Relaxed surfaces of LiVTi4O8 (C2/m)

Miller indices refer to the conventional cell with roughly a = 10.4 Å, b = 6.0 Å, c = 9.9 Å, beta = 106.4°. A slab's termination, or an adsorbate's site, needn't be the most stable one. Unless it was free, the lattice is the bulk crystal's, which may come from another functional.

A (111) slab (8 Li, 64 O, 32 Ti and 8 V atoms, net moment 6 μB), relaxed in r2SCAN+U:
112
Lattice="11.7193 0 0 -0.8238 12.0646 0 0 0 21.6574" pbc="T T F"
O 0.049 2.45 7.904
O -0.389 8.56 7.948
O 5.591 5.575 8.032
O 5.217 11.608 8.047
Ti 4.651 0.93 8.242
O 5.839 2.487 8.233
O 3.262 2.584 8.315
Ti 10.269 3.745 8.279
V 1.538 3.837 8.341
O -0.103 5.266 8.327
Ti 4.25 6.977 8.26
O 5.474 8.531 8.271
O 2.896 8.594 8.305
O 8.728 11.315 8.26
Ti 10.903 0.83 8.406
Li 7.471 1.092 8.386
O 9.237 2.144 8.447
O 8.925 5.387 8.441
Ti 10.485 6.879 8.428
Li 7.127 6.991 8.356
Ti 9.908 9.831 8.441
V 1.185 9.865 8.362
O -0.415 11.25 8.362
Ti 4.744 3.984 8.542
O 3.113 5.218 8.466
O 8.861 8.234 8.481
Ti 4.395 10.019 8.549
O 2.742 11.254 8.463
O 4.551 0.989 10.238
Ti 8.546 5.179 10.247
O 10.141 3.911 10.305
O 4.152 7.01 10.253
O 9.841 9.867 10.315
Ti 8.14 11.215 10.269
O 10.494 0.636 10.432
O 7.73 0.809 10.445
Ti 2.949 2.287 10.353
O 4.469 3.812 10.398
O 1.658 3.948 10.446
Ti 2.558 8.317 10.358
O 4.078 9.843 10.407
Ti 9.086 2.222 10.514
Li 6.009 2.3 10.512
V 0.002 5.309 10.508
Ti 3.157 5.422 10.543
O 7.368 6.742 10.458
O 10.077 6.673 10.46
Ti 8.67 8.231 10.543
Li 5.583 8.398 10.522
O 1.277 9.985 10.461
V -0.377 11.35 10.509
O 7.549 3.66 10.622
Ti 2.771 11.456 10.567
O 1.942 0.702 10.719
O 1.522 6.741 10.704
O 7.169 9.633 10.659
O 2.977 2.421 12.434
O 8.623 5.303 12.363
O 2.569 8.449 12.435
O 8.195 11.347 12.388
Ti 7.378 0.607 12.497
Li 4.527 3.712 12.517
Ti 1.481 3.845 12.545
Ti 6.971 6.633 12.531
V 10.509 0.715 12.591
O 8.858 2.077 12.621
O 2.81 5.243 12.62
V 10.104 6.746 12.606
O 8.444 8.097 12.63
Li 4.111 9.744 12.554
Ti 1.077 9.879 12.555
O 2.406 11.275 12.638
O 6.055 2.223 12.668
Ti 7.568 3.729 12.723
O 0.047 5.403 12.677
O 5.652 8.246 12.685
Ti 7.161 9.774 12.742
O -0.362 11.439 12.677
Ti 1.994 0.861 12.838
O 0.293 2.198 12.794
O 5.994 5.047 12.84
Ti 1.58 6.891 12.827
O -0.116 8.23 12.797
O 5.576 11.081 12.835
Ti 5.753 2.048 14.526
Ti 5.34 8.084 14.539
O 7.39 0.806 14.614
O 1.29 3.836 14.627
O 6.976 6.836 14.629
O 0.876 9.869 14.635
O 10.568 0.783 14.748
Ti 0.258 2.243 14.663
V 8.965 2.182 14.722
Li 3.071 4.953 14.704
Ti 11.361 5.199 14.694
V 8.55 8.211 14.732
Ti -0.15 8.276 14.665
Li 2.665 11.004 14.704
Ti 10.943 11.233 14.69
O 1.424 0.737 14.828
O 4.677 3.549 14.847
O 7.254 3.45 14.756
Ti 5.879 5.098 14.84
O 1.014 6.767 14.824
O 10.158 6.817 14.759
O 6.839 9.483 14.781
O 4.263 9.585 14.833
Ti 5.477 11.137 14.83
O 4.916 0.467 15.031
O 4.502 6.501 15.04
O 10.534 3.501 15.142
O 10.118 9.531 15.138

A (111) slab (8 Li, 64 O, 32 Ti and 8 V atoms, net moment 6 μB), relaxed in r2SCAN+U:
112
Lattice="11.7193 0 0 -0.8238 12.0646 0 0 0 21.6574" pbc="T T F"
O 0.051 2.469 5.976
O -0.399 8.576 5.982
O 5.616 5.561 6.072
O 5.203 11.609 6.084
Ti 4.653 0.935 6.289
O 5.843 2.486 6.29
Ti 10.263 3.752 6.34
Ti 4.287 6.98 6.296
O 5.442 8.549 6.288
O 8.704 11.309 6.327
Li 7.485 1.052 6.432
O 3.262 2.604 6.372
V 1.544 3.86 6.395
O -0.11 5.279 6.387
Li 7.248 6.756 6.366
O 2.875 8.62 6.369
V 1.168 9.88 6.411
O -0.435 11.267 6.413
Ti 10.914 0.836 6.459
O 9.247 2.142 6.507
O 3.129 5.242 6.513
O 8.902 5.389 6.51
Ti 10.492 6.894 6.49
O 8.867 8.217 6.537
Ti 9.888 9.831 6.488
O 2.724 11.276 6.513
Ti 4.749 3.982 6.598
Ti 4.362 10.027 6.591
O 4.541 0.993 8.287
Ti 8.561 5.168 8.332
O 4.152 7.022 8.292
Ti 8.135 11.213 8.329
Ti 2.948 2.293 8.405
O 10.147 3.908 8.369
Ti 2.554 8.325 8.401
O 9.834 9.862 8.362
O 10.482 0.631 8.487
O 7.724 0.808 8.505
O 4.476 3.82 8.451
O 1.666 3.959 8.5
O 7.371 6.727 8.521
O 10.082 6.67 8.521
O 4.074 9.856 8.451
O 1.268 9.993 8.513
Ti 9.084 2.216 8.575
Li 6.023 2.291 8.561
V 0.008 5.311 8.569
Ti 3.165 5.431 8.599
Ti 8.661 8.223 8.597
Li 5.598 8.377 8.553
V -0.387 11.352 8.567
Ti 2.756 11.462 8.62
O 7.554 3.654 8.694
O 7.168 9.627 8.718
O 1.931 0.71 8.781
O 1.526 6.744 8.765
O 8.626 5.3 10.434
O 8.192 11.345 10.448
O 2.978 2.427 10.485
O 2.567 8.459 10.484
Ti 7.376 0.606 10.562
V 10.506 0.715 10.649
Li 4.527 3.723 10.576
Ti 1.485 3.852 10.6
Ti 6.971 6.632 10.596
Li 4.118 9.751 10.584
Ti 1.074 9.884 10.608
O 8.855 2.074 10.684
O 6.056 2.222 10.735
O 2.814 5.248 10.679
O 0.048 5.406 10.733
V 10.106 6.75 10.665
O 8.443 8.096 10.688
O 5.645 8.241 10.749
O 2.402 11.282 10.693
O -0.367 11.439 10.731
O 0.293 2.2 10.847
Ti 7.566 3.725 10.794
Ti 7.161 9.77 10.801
Ti 1.996 0.868 10.892
O 5.995 5.044 10.906
Ti 1.587 6.898 10.882
O -0.116 8.235 10.853
O 5.576 11.079 10.9
Ti 5.751 2.049 12.591
Ti 5.341 8.085 12.602
O 7.388 0.802 12.679
Ti 0.258 2.248 12.715
O 1.292 3.838 12.681
Ti 11.362 5.204 12.748
O 6.977 6.834 12.69
Ti -0.149 8.28 12.722
O 0.88 9.872 12.688
Ti 10.945 11.237 12.745
O 10.567 0.786 12.804
V 8.963 2.181 12.786
O 7.251 3.446 12.823
Li 3.073 4.952 12.762
O 10.159 6.819 12.816
V 8.551 8.212 12.793
O 6.838 9.476 12.836
Li 2.667 10.983 12.765
O 1.421 0.737 12.879
O 4.674 3.55 12.912
Ti 5.875 5.101 12.906
O 1.014 6.769 12.878
O 4.264 9.585 12.909
Ti 5.47 11.138 12.896
O 4.912 0.469 13.094
O 4.502 6.499 13.106
O 10.534 3.503 13.195
O 10.122 9.533 13.194

A (111) slab with H added as an adsorbate (1 H, 8 Li, 64 O, 32 Ti and 8 V atoms, net moment 3 μB), relaxed in r2SCAN+U with the first 28 atoms held:
113
Lattice="11.7193 0 0 -0.8238 12.0646 0 0 0 21.6574" pbc="T T F"
O 0.051 2.469 5.976
O -0.399 8.576 5.982
O 5.616 5.561 6.072
O 5.203 11.609 6.084
Ti 4.653 0.935 6.289
O 5.843 2.486 6.29
Ti 10.263 3.752 6.34
Ti 4.287 6.98 6.296
O 5.442 8.549 6.288
O 8.704 11.309 6.327
Li 7.485 1.052 6.432
O 3.262 2.604 6.372
V 1.544 3.86 6.395
O -0.11 5.279 6.387
Li 7.248 6.756 6.366
O 2.875 8.62 6.369
V 1.168 9.88 6.411
O -0.435 11.267 6.413
Ti 10.914 0.836 6.459
O 9.247 2.142 6.507
O 3.129 5.242 6.513
O 8.902 5.389 6.51
Ti 10.492 6.894 6.49
O 8.867 8.217 6.537
Ti 9.888 9.831 6.488
O 2.724 11.276 6.513
Ti 4.749 3.982 6.598
Ti 4.362 10.027 6.591
O 4.541 0.981 8.285
Ti 8.529 5.189 8.325
O 4.142 7.02 8.288
O 9.858 9.911 8.346
Ti 8.16 11.244 8.31
Ti 2.964 2.309 8.396
O 10.147 3.93 8.366
Ti 2.551 8.325 8.402
O 10.485 0.638 8.482
O 7.725 0.827 8.487
Li 6.043 2.289 8.539
O 4.472 3.799 8.456
O 1.661 3.961 8.505
O 7.33 6.678 8.518
O 10.063 6.732 8.526
Li 5.625 8.306 8.503
O 4.077 9.854 8.451
O 1.276 10.002 8.536
Ti 9.104 2.236 8.585
V 0.004 5.327 8.565
Ti 3.162 5.422 8.621
Ti 8.661 8.246 8.578
V -0.379 11.356 8.56
Ti 2.747 11.452 8.628
O 7.565 3.657 8.68
O 7.216 9.592 8.659
O 1.915 0.736 8.793
O 1.526 6.751 8.774
O 8.174 11.372 10.437
O 3.024 2.351 10.507
O 8.615 5.338 10.451
O 2.556 8.471 10.5
Ti 7.461 0.659 10.551
V 10.566 0.728 10.649
Li 4.576 3.613 10.587
Ti 7.078 6.704 10.617
Li 4.154 9.577 10.604
O 8.963 2.136 10.699
O 6.225 2.195 10.712
Ti 1.504 3.794 10.654
O 2.837 5.222 10.66
O 0.064 5.383 10.727
V 10.143 6.758 10.662
O 5.805 8.183 10.724
O 8.549 8.195 10.709
Ti 1.008 9.815 10.661
Ti 7.139 9.753 10.737
O -0.335 11.432 10.702
O 2.362 11.359 10.701
Ti 2.035 0.818 10.848
O 0.406 2.129 10.826
Ti 7.589 3.694 10.787
O 5.526 11.033 10.849
O 5.978 5.001 10.877
Ti 1.596 6.879 10.893
O -0.084 8.196 10.978
O 7.494 0.692 12.625
O 1.637 0.723 12.707
Ti 5.795 1.992 12.748
O 1.498 3.855 12.718
Ti -0.073 5.063 12.733
Ti 5.998 5.052 12.724
O 7.128 6.713 12.708
O 0.923 10.001 12.729
Ti 5.525 11.093 12.703
Ti -0.746 11.176 12.745
O 10.625 0.662 12.814
Ti 0.347 2.187 12.842
V 9.054 2.151 12.804
O 7.404 3.583 12.826
Li 3.196 4.87 12.796
O 10.017 6.613 12.824
Ti 5.359 8.028 12.758
V 8.573 8.277 12.83
O 6.93 9.621 12.781
Li 2.639 11.077 12.83
O 4.775 3.592 12.893
O 1.053 6.683 12.931
O 4.327 9.627 12.892
Ti -0.028 8.302 12.978
H 9.295 6.031 13.11
O 5.026 0.285 13.176
O 10.619 3.505 13.192
O 4.642 6.31 13.166
O 10.165 9.491 13.325

A (111) slab with H added as an adsorbate (1 H, 8 Li, 64 O, 32 Ti and 8 V atoms, net moment 7 μB), relaxed in r2SCAN+U with the first 28 atoms held:
113
Lattice="11.7193 0 0 -0.8238 12.0646 0 0 0 21.6574" pbc="T T F"
O 0.051 2.469 5.976
O -0.399 8.576 5.982
O 5.616 5.561 6.072
O 5.203 11.609 6.084
Ti 4.653 0.935 6.289
O 5.843 2.486 6.29
Ti 10.263 3.752 6.34
Ti 4.287 6.98 6.296
O 5.442 8.549 6.288
O 8.704 11.309 6.327
Li 7.485 1.052 6.432
O 3.262 2.604 6.372
V 1.544 3.86 6.395
O -0.11 5.279 6.387
Li 7.248 6.756 6.366
O 2.875 8.62 6.369
V 1.168 9.88 6.411
O -0.435 11.267 6.413
Ti 10.914 0.836 6.459
O 9.247 2.142 6.507
O 3.129 5.242 6.513
O 8.902 5.389 6.51
Ti 10.492 6.894 6.49
O 8.867 8.217 6.537
Ti 9.888 9.831 6.488
O 2.724 11.276 6.513
Ti 4.749 3.982 6.598
Ti 4.362 10.027 6.591
O 4.49 1.028 8.299
Ti 8.573 5.18 8.325
O 4.149 7.053 8.266
Ti 8.124 11.222 8.315
Ti 3.014 2.364 8.443
O 4.516 3.882 8.439
O 10.155 3.916 8.367
Ti 2.573 8.322 8.392
O 9.829 9.864 8.361
O 10.476 0.631 8.482
O 7.715 0.832 8.484
Li 6.068 2.312 8.519
O 1.634 3.815 8.499
O 7.382 6.737 8.521
O 10.116 6.661 8.508
Li 5.639 8.314 8.481
O 4.06 9.874 8.451
O 1.262 9.997 8.536
Ti 9.098 2.218 8.587
V 0.044 5.267 8.558
Ti 3.058 5.435 8.612
Ti 8.676 8.224 8.602
V -0.401 11.34 8.555
Ti 2.701 11.457 8.625
O 7.578 3.67 8.685
O 1.481 6.771 8.729
O 7.169 9.636 8.699
O 1.892 0.697 8.834
O 3.027 2.356 10.546
O 8.611 5.344 10.458
O 2.554 8.454 10.506
Li 4.156 9.605 10.55
O 8.157 11.39 10.456
Ti 7.45 0.672 10.559
V 10.557 0.731 10.643
Li 4.564 3.668 10.562
O 2.851 5.211 10.564
Ti 7.073 6.713 10.641
V 10.151 6.748 10.632
O 8.955 2.144 10.703
O 6.214 2.204 10.715
Ti 1.481 3.763 10.661
O 0.077 5.371 10.713
O 8.57 8.191 10.685
Ti 0.999 9.811 10.659
O 2.362 11.34 10.704
O -0.354 11.415 10.698
Ti 2.042 0.803 10.822
O 0.389 2.136 10.807
Ti 7.583 3.704 10.79
O 5.813 8.193 10.754
Ti 7.155 9.752 10.77
O 5.972 5.018 10.892
Ti 1.58 6.878 10.861
O 5.521 11.036 10.856
O -0.087 8.192 10.96
O 7.47 0.706 12.64
O 1.589 0.723 12.695
Ti 5.765 2.001 12.749
O 1.49 3.875 12.701
Ti -0.095 5.081 12.724
Ti 5.986 5.065 12.739
O 7.11 6.736 12.718
O 0.899 9.992 12.728
Ti 5.514 11.108 12.704
Ti 10.952 11.194 12.735
O 10.599 0.681 12.81
Ti 0.33 2.191 12.825
V 9.033 2.168 12.809
O 7.386 3.6 12.833
O 9.992 6.661 12.801
Ti 5.318 8.048 12.774
V 8.513 8.339 12.767
O 6.888 9.649 12.833
Li 2.662 10.986 12.835
O 4.761 3.615 12.926
Li 3.19 4.856 12.863
O 1.027 6.698 12.92
O 4.284 9.646 12.901
Ti -0.067 8.306 12.964
H 9.268 6.091 13.104
O 5 0.301 13.163
O 10.603 3.522 13.182
O 4.614 6.319 13.167
O 10.124 9.505 13.285

A (111) slab with H added as an adsorbate (1 H, 8 Li, 64 O, 32 Ti and 8 V atoms, net moment 9 μB), relaxed in r2SCAN+U with the first 28 atoms held:
113
Lattice="11.7193 0 0 -0.8238 12.0646 0 0 0 21.6574" pbc="T T F"
O 0.051 2.469 5.976
O -0.399 8.576 5.982
O 5.616 5.561 6.072
O 5.203 11.609 6.084
Ti 4.653 0.935 6.289
O 5.843 2.486 6.29
Ti 10.263 3.752 6.34
Ti 4.287 6.98 6.296
O 5.442 8.549 6.288
O 8.704 11.309 6.327
Li 7.485 1.052 6.432
O 3.262 2.604 6.372
V 1.544 3.86 6.395
O -0.11 5.279 6.387
Li 7.248 6.756 6.366
O 2.875 8.62 6.369
V 1.168 9.88 6.411
O -0.435 11.267 6.413
Ti 10.914 0.836 6.459
O 9.247 2.142 6.507
O 3.129 5.242 6.513
O 8.902 5.389 6.51
Ti 10.492 6.894 6.49
O 8.867 8.217 6.537
Ti 9.888 9.831 6.488
O 2.724 11.276 6.513
Ti 4.749 3.982 6.598
Ti 4.362 10.027 6.591
O 4.476 1.041 8.298
Ti 8.58 5.162 8.341
O 4.172 7.034 8.292
Ti 8.136 11.199 8.334
O 10.16 3.9 8.366
Ti 2.563 8.322 8.399
O 4.062 9.892 8.448
O 9.848 9.855 8.36
O 10.489 0.628 8.476
O 7.728 0.796 8.511
Ti 2.98 2.32 8.472
O 4.485 3.811 8.451
O 1.709 3.876 8.475
O 7.394 6.725 8.545
O 10.121 6.662 8.506
O 1.257 10.001 8.528
O 1.879 0.781 8.596
Ti 9.085 2.203 8.578
Li 6.016 2.335 8.642
V 0.041 5.28 8.562
Ti 3.194 5.431 8.592
Ti 8.685 8.21 8.613
Li 5.639 8.348 8.577
V -0.398 11.348 8.566
Ti 2.692 11.455 8.597
O 7.568 3.654 8.7
O 1.555 6.725 8.703
O 7.183 9.612 8.732
O 3.021 2.447 10.393
O 8.664 5.288 10.434
O 8.209 11.341 10.439
O 2.6 8.461 10.471
Ti 7.4 0.582 10.584
V 10.538 0.7 10.644
Ti 1.481 3.818 10.641
O 2.846 5.236 10.619
Ti 7.026 6.622 10.638
Li 4.168 9.712 10.575
O 2.336 11.388 10.646
Ti 1.877 0.801 10.679
O 8.887 2.06 10.683
O 6.101 2.204 10.747
O 0.098 5.405 10.701
V 10.163 6.754 10.653
O 8.494 8.098 10.705
Ti 1.078 9.81 10.658
O -0.407 11.326 10.721
O 0.369 2.156 10.842
Ti 7.607 3.717 10.806
Li 4.435 3.831 10.773
Ti 1.596 6.875 10.844
O 5.685 8.218 10.778
Ti 7.198 9.759 10.827
O 6.031 5.041 10.94
O -0.051 8.227 10.905
O 5.587 11.055 10.923
Ti 5.842 2.051 12.608
Ti 5.431 8.065 12.64
O 7.431 0.753 12.684
O 1.33 3.953 12.662
O 7.048 6.816 12.721
Ti 10.942 11.271 12.735
O 1.536 0.657 12.786
O 10.601 0.724 12.8
V 9.029 2.142 12.794
O 7.313 3.424 12.833
Ti -0.344 5.143 12.75
O 10.222 6.73 12.807
V 8.656 8.194 12.809
O 6.903 9.458 12.838
O 1.292 9.866 12.772
Ti 0.371 2.238 12.886
O 4.746 3.508 12.925
Ti 5.876 5.081 12.937
Li 2.788 5.406 12.909
O 1.211 6.71 12.856
Ti -0.038 8.174 12.911
Ti 5.436 11.115 12.921
Li 2.409 11.816 12.865
O 4.313 9.52 12.993
H 2.194 9.559 12.997
O 4.953 0.5 13.174
O 4.556 6.491 13.17
O 10.285 9.541 13.231
O 10.569 3.477 13.253

A (111) slab with H added as an adsorbate (1 H, 8 Li, 64 O, 32 Ti and 8 V atoms, net moment 7 μB), relaxed in r2SCAN+U with the first 28 atoms held:
113
Lattice="11.7193 0 0 -0.8238 12.0646 0 0 0 21.6574" pbc="T T F"
O 0.051 2.469 5.976
O -0.399 8.576 5.982
O 5.616 5.561 6.072
O 5.203 11.609 6.084
Ti 4.653 0.935 6.289
O 5.843 2.486 6.29
Ti 10.263 3.752 6.34
Ti 4.287 6.98 6.296
O 5.442 8.549 6.288
O 8.704 11.309 6.327
Li 7.485 1.052 6.432
O 3.262 2.604 6.372
V 1.544 3.86 6.395
O -0.11 5.279 6.387
Li 7.248 6.756 6.366
O 2.875 8.62 6.369
V 1.168 9.88 6.411
O -0.435 11.267 6.413
Ti 10.914 0.836 6.459
O 9.247 2.142 6.507
O 3.129 5.242 6.513
O 8.902 5.389 6.51
Ti 10.492 6.894 6.49
O 8.867 8.217 6.537
Ti 9.888 9.831 6.488
O 2.724 11.276 6.513
Ti 4.749 3.982 6.598
Ti 4.362 10.027 6.591
O 4.528 0.989 8.287
Ti 8.568 5.168 8.339
O 4.161 7.025 8.291
Ti 8.128 11.211 8.333
Ti 2.966 2.317 8.396
O 10.149 3.908 8.368
Ti 2.562 8.328 8.401
O 4.067 9.877 8.449
O 9.833 9.859 8.362
O 10.48 0.629 8.484
O 7.721 0.807 8.517
O 4.469 3.806 8.455
O 1.669 3.953 8.496
O 7.371 6.739 8.539
O 10.094 6.677 8.507
Li 5.688 8.295 8.484
O 1.261 10.002 8.543
Ti 9.081 2.213 8.578
Li 6.013 2.295 8.609
V 0.016 5.311 8.562
Ti 3.171 5.429 8.602
Ti 8.677 8.222 8.606
V -0.407 11.335 8.557
Ti 2.725 11.467 8.613
O 7.556 3.659 8.7
O 1.54 6.749 8.737
O 7.173 9.623 8.729
O 1.881 0.74 8.767
O 8.65 5.299 10.43
O 8.201 11.352 10.449
O 2.974 2.363 10.504
O 2.603 8.467 10.483
Li 4.222 9.659 10.499
Ti 7.385 0.593 10.584
V 10.535 0.717 10.644
Ti 1.462 3.825 10.61
Ti 7.01 6.633 10.632
V 10.151 6.766 10.65
O 8.874 2.067 10.69
O 6.079 2.219 10.75
Li 4.47 3.799 10.695
O 2.838 5.215 10.662
O 0.075 5.399 10.706
O 8.475 8.105 10.699
Ti 1.091 9.816 10.653
O -0.371 11.377 10.703
O 2.339 11.408 10.681
Ti 1.956 0.857 10.797
O 0.385 2.127 10.835
Ti 7.592 3.727 10.802
O 5.672 8.231 10.789
Ti 7.187 9.771 10.82
O 6.023 5.052 10.938
Ti 1.595 6.877 10.865
O -0.048 8.238 10.916
O 5.575 11.064 10.929
Ti 5.811 2.063 12.608
Ti 5.425 8.074 12.647
O 1.603 0.634 12.681
O 7.411 0.77 12.689
O 1.275 3.884 12.676
Ti 11.322 5.169 12.742
O 7.042 6.833 12.722
Ti -0.763 11.278 12.711
O 10.63 0.762 12.829
V 8.993 2.162 12.799
O 7.288 3.432 12.834
Li 2.871 5.266 12.827
O 10.194 6.759 12.811
V 8.642 8.219 12.8
O 6.899 9.476 12.839
O 1.31 9.848 12.777
Ti 0.279 2.29 12.875
O 4.717 3.531 12.927
Ti 5.872 5.09 12.938
O 1.163 6.676 12.86
Ti -0.037 8.175 12.914
Ti 5.431 11.122 12.925
Li 2.452 11.708 12.856
H 2.21 9.532 12.995
O 4.313 9.528 13.034
O 4.936 0.503 13.169
O 4.548 6.499 13.161
O 10.288 9.573 13.208
O 10.488 3.525 13.27

A (111) slab with H added as an adsorbate (1 H, 8 Li, 64 O, 32 Ti and 8 V atoms, net moment 7 μB), relaxed in r2SCAN+U with the first 28 atoms held:
113
Lattice="11.7193 0 0 -0.8238 12.0646 0 0 0 21.6574" pbc="T T F"
O 0.051 2.469 5.976
O -0.399 8.576 5.982
O 5.616 5.561 6.072
O 5.203 11.609 6.084
Ti 4.653 0.935 6.289
O 5.843 2.486 6.29
Ti 10.263 3.752 6.34
Ti 4.287 6.98 6.296
O 5.442 8.549 6.288
O 8.704 11.309 6.327
Li 7.485 1.052 6.432
O 3.262 2.604 6.372
V 1.544 3.86 6.395
O -0.11 5.279 6.387
Li 7.248 6.756 6.366
O 2.875 8.62 6.369
V 1.168 9.88 6.411
O -0.435 11.267 6.413
Ti 10.914 0.836 6.459
O 9.247 2.142 6.507
O 3.129 5.242 6.513
O 8.902 5.389 6.51
Ti 10.492 6.894 6.49
O 8.867 8.217 6.537
Ti 9.888 9.831 6.488
O 2.724 11.276 6.513
Ti 4.749 3.982 6.598
Ti 4.362 10.027 6.591
O 4.523 0.989 8.286
Ti 8.586 5.161 8.338
O 4.17 7.032 8.29
Ti 8.124 11.205 8.31
Ti 2.945 2.324 8.395
O 10.154 3.902 8.369
Ti 2.57 8.333 8.419
Li 5.674 8.299 8.44
O 4.075 9.887 8.449
O 9.826 9.856 8.365
O 10.468 0.615 8.482
O 7.712 0.797 8.513
O 4.494 3.824 8.453
O 1.677 3.997 8.504
O 10.09 6.669 8.517
O 1.266 9.99 8.527
O 1.879 0.749 8.628
Ti 9.083 2.202 8.58
Li 6.007 2.291 8.568
V 0.022 5.325 8.557
Ti 3.175 5.436 8.632
O 7.378 6.723 8.582
Ti 8.683 8.216 8.608
V -0.396 11.332 8.563
Ti 2.701 11.469 8.59
O 7.566 3.653 8.709
O 7.154 9.61 8.692
O 1.541 6.764 8.771
O 8.175 11.328 10.419
O 2.94 2.507 10.46
O 8.659 5.276 10.464
O 2.639 8.472 10.522
Li 4.15 9.783 10.452
Ti 7.359 0.56 10.57
V 10.502 0.667 10.646
Ti 1.546 3.808 10.647
Li 4.497 3.79 10.594
Ti 1.946 0.764 10.69
O 8.848 2.034 10.688
O 0.118 5.331 10.71
O 2.925 5.281 10.684
Ti 7.049 6.623 10.665
V 10.183 6.729 10.668
O 8.494 8.091 10.718
Ti 1.064 9.809 10.692
O -0.405 11.353 10.712
O 2.376 11.368 10.67
O 0.294 2.116 10.823
O 6.071 2.193 10.752
Ti 7.601 3.701 10.796
Ti 7.183 9.736 10.753
Ti 1.635 6.874 10.893
O -0.039 8.191 10.907
O 5.73 8.233 10.876
O 6.054 5.037 11.001
O 5.569 11.02 10.977
Ti 5.787 1.984 12.6
O 7.411 0.775 12.693
Ti 0.32 2.231 12.677
O 1.337 3.832 12.687
Ti -0.344 5.184 12.746
Ti 5.311 7.797 12.678
O 1.014 10.026 12.725
Ti -0.672 11.212 12.744
O 10.627 0.744 12.814
O 1.541 0.785 12.798
V 9.014 2.141 12.791
Li 2.947 5.056 12.788
O 10.212 6.743 12.812
O 6.972 6.927 12.831
V 8.72 8.221 12.823
O 7.287 3.418 12.856
O 1.145 6.664 12.87
Ti 0.04 8.26 12.914
O 7.423 9.986 12.875
Li 2.318 11.58 12.901
O 4.714 3.425 12.99
Ti 5.915 4.937 12.982
H 8.107 10.657 13.014
Ti 5.479 11.121 12.987
O 4.926 0.403 13.145
O 10.574 3.455 13.169
O 4.471 6.268 13.165
O 10.224 9.542 13.254
O 4.849 9.361 13.446

A (111) slab with H added as an adsorbate (1 H, 8 Li, 64 O, 32 Ti and 8 V atoms, net moment 7 μB), relaxed in r2SCAN+U with the first 28 atoms held:
113
Lattice="11.7193 0 0 -0.8238 12.0646 0 0 0 21.6574" pbc="T T F"
O 0.051 2.469 5.976
O -0.399 8.576 5.982
O 5.616 5.561 6.072
O 5.203 11.609 6.084
Ti 4.653 0.935 6.289
O 5.843 2.486 6.29
Ti 10.263 3.752 6.34
Ti 4.287 6.98 6.296
O 5.442 8.549 6.288
O 8.704 11.309 6.327
Li 7.485 1.052 6.432
O 3.262 2.604 6.372
V 1.544 3.86 6.395
O -0.11 5.279 6.387
Li 7.248 6.756 6.366
O 2.875 8.62 6.369
V 1.168 9.88 6.411
O -0.435 11.267 6.413
Ti 10.914 0.836 6.459
O 9.247 2.142 6.507
O 3.129 5.242 6.513
O 8.902 5.389 6.51
Ti 10.492 6.894 6.49
O 8.867 8.217 6.537
Ti 9.888 9.831 6.488
O 2.724 11.276 6.513
Ti 4.749 3.982 6.598
Ti 4.362 10.027 6.591
O 4.51 0.948 8.28
Ti 8.542 5.199 8.348
O 4.165 7.044 8.291
Ti 8.123 11.21 8.319
Ti 2.963 2.331 8.383
O 4.474 3.808 8.445
O 10.144 3.912 8.364
Li 5.768 8.198 8.445
Ti 2.551 8.329 8.418
O 9.833 9.874 8.36
O 4.005 9.973 8.445
O 10.486 0.638 8.481
O 7.711 0.81 8.504
O 1.676 3.965 8.485
O 10.098 6.684 8.511
O 7.362 6.754 8.487
O 1.264 9.997 8.503
Ti 9.083 2.226 8.577
Li 6.044 2.286 8.607
V 0.01 5.317 8.567
Ti 3.176 5.44 8.599
Ti 8.666 8.221 8.626
V -0.405 11.338 8.551
Ti 2.663 11.48 8.614
O 1.943 0.688 8.659
O 7.553 3.666 8.697
O 7.138 9.629 8.683
O 1.544 6.755 8.756
O 2.966 2.41 10.437
O 8.676 5.302 10.437
O 8.202 11.356 10.409
O 2.627 8.471 10.494
Li 4.184 9.735 10.494
O 2.461 11.333 10.501
Ti 7.374 0.575 10.567
V 10.517 0.704 10.638
Li 4.497 3.714 10.602
Ti 1.487 3.863 10.585
O 8.862 2.055 10.684
O 6.069 2.198 10.719
O 2.85 5.215 10.65
O 0.081 5.405 10.718
Ti 7.083 6.707 10.707
V 10.174 6.784 10.659
O 8.585 8.21 10.705
Ti 7.155 9.749 10.747
Ti 1.072 9.825 10.67
O -0.312 11.454 10.695
Ti 1.97 0.863 10.801
O 0.291 2.204 10.812
Ti 7.595 3.74 10.789
O 5.974 4.98 10.928
Ti 1.612 6.885 10.904
O -0.03 8.237 10.906
O 5.709 8.3 10.867
O 5.563 11.052 10.958
Ti 5.759 2.046 12.576
O 7.387 0.792 12.69
Ti 0.256 2.257 12.685
O 1.289 3.826 12.655
Ti 11.35 5.211 12.742
Ti 5.286 7.816 12.675
O 1.001 10.076 12.692
Ti -0.696 11.225 12.745
O 10.605 0.737 12.802
O 1.528 0.809 12.828
V 8.975 2.152 12.782
O 7.268 3.424 12.824
Li 3.011 4.934 12.815
Ti 5.904 5.057 12.78
O 10.202 6.769 12.816
V 8.682 8.244 12.813
O 4.669 3.475 12.91
O 1.12 6.695 12.868
O 6.957 6.965 12.924
Ti 0.024 8.288 12.915
O 7.401 10.005 12.858
H 8.04 10.715 13.008
Ti 5.426 11.158 12.968
Li 2.284 11.63 13.045
O 4.878 0.461 13.12
O 4.366 6.32 13.076
O 10.545 3.462 13.194
O 10.219 9.564 13.249
O 4.77 9.424 13.386
